Relaxed surfaces of Hf3InS6 (P-31m)

Miller indices refer to the conventional cell with roughly a = 6.3 Å, c = 7.5 Å. A slab's termination, or an adsorbate's site, needn't be the most stable one. Unless it was free, the lattice is the bulk crystal's, which may come from another functional.

A (0001) slab (12 Hf, 4 In and 24 S atoms), relaxed in r2SCAN:
40
Lattice="6.2555 0 0 0 10.8349 0 0 0 30.6834" pbc="T T F"
In 0.003 0 7.928
S 4.176 3.573 9.919
S 1.014 5.417 9.914
S 4.176 7.262 9.919
S 4.199 0 9.961
S 1.044 1.775 9.96
S 1.044 9.06 9.96
Hf 3.129 5.417 11.289
Hf 3.144 1.814 11.439
Hf 6.245 3.623 11.396
Hf 6.245 7.212 11.396
Hf 3.144 9.021 11.439
Hf 0.002 0 11.521
S 2.116 0 12.923
S 5.216 1.837 12.924
S 2.089 3.64 12.857
S 5.187 5.417 12.857
S 2.089 7.195 12.857
S 5.216 8.998 12.924
In 3.131 5.417 15.171
In 6.252 0 15.513
S 4.196 0 17.827
S 1.039 1.778 17.827
S 4.167 3.58 17.759
S 1.012 5.417 17.76
S 4.167 7.255 17.759
S 1.039 9.057 17.827
Hf 6.24 3.604 19.244
Hf 3.126 5.417 19.163
Hf 6.24 7.231 19.244
Hf 3.138 1.795 19.287
Hf 3.138 9.04 19.287
Hf 6.255 0 19.394
S 2.084 3.642 20.723
S 5.184 5.417 20.723
S 2.084 7.193 20.723
S 2.113 0 20.769
S 5.207 1.845 20.764
S 5.207 8.99 20.764
In 3.124 5.417 22.755

A (0001) slab (6 Hf, 2 In and 12 S atoms), relaxed in r2SCAN with the first 7 atoms held:
20
Lattice="6.2555 0 0 -3.1278 5.4174 0 0 0 28.2394" pbc="T T F"
In 0 0 12.898
S 4.169 0 15.342
S 1.043 1.807 15.342
S -2.085 3.611 15.342
Hf 0 0 16.819
Hf 3.128 1.806 16.819
Hf 0 3.612 16.819
S 4.155 0 7.541
S 1.05 1.819 7.541
S -2.077 3.598 7.541
Hf 0 0 8.93
Hf 3.128 1.806 8.998
Hf 0 3.612 8.998
S 2.072 0 10.468
S -1.036 1.794 10.468
S 2.092 3.623 10.468
S 2.087 0 18.329
S -1.044 1.808 18.329
S 2.084 3.61 18.329
In 0 0 20.312
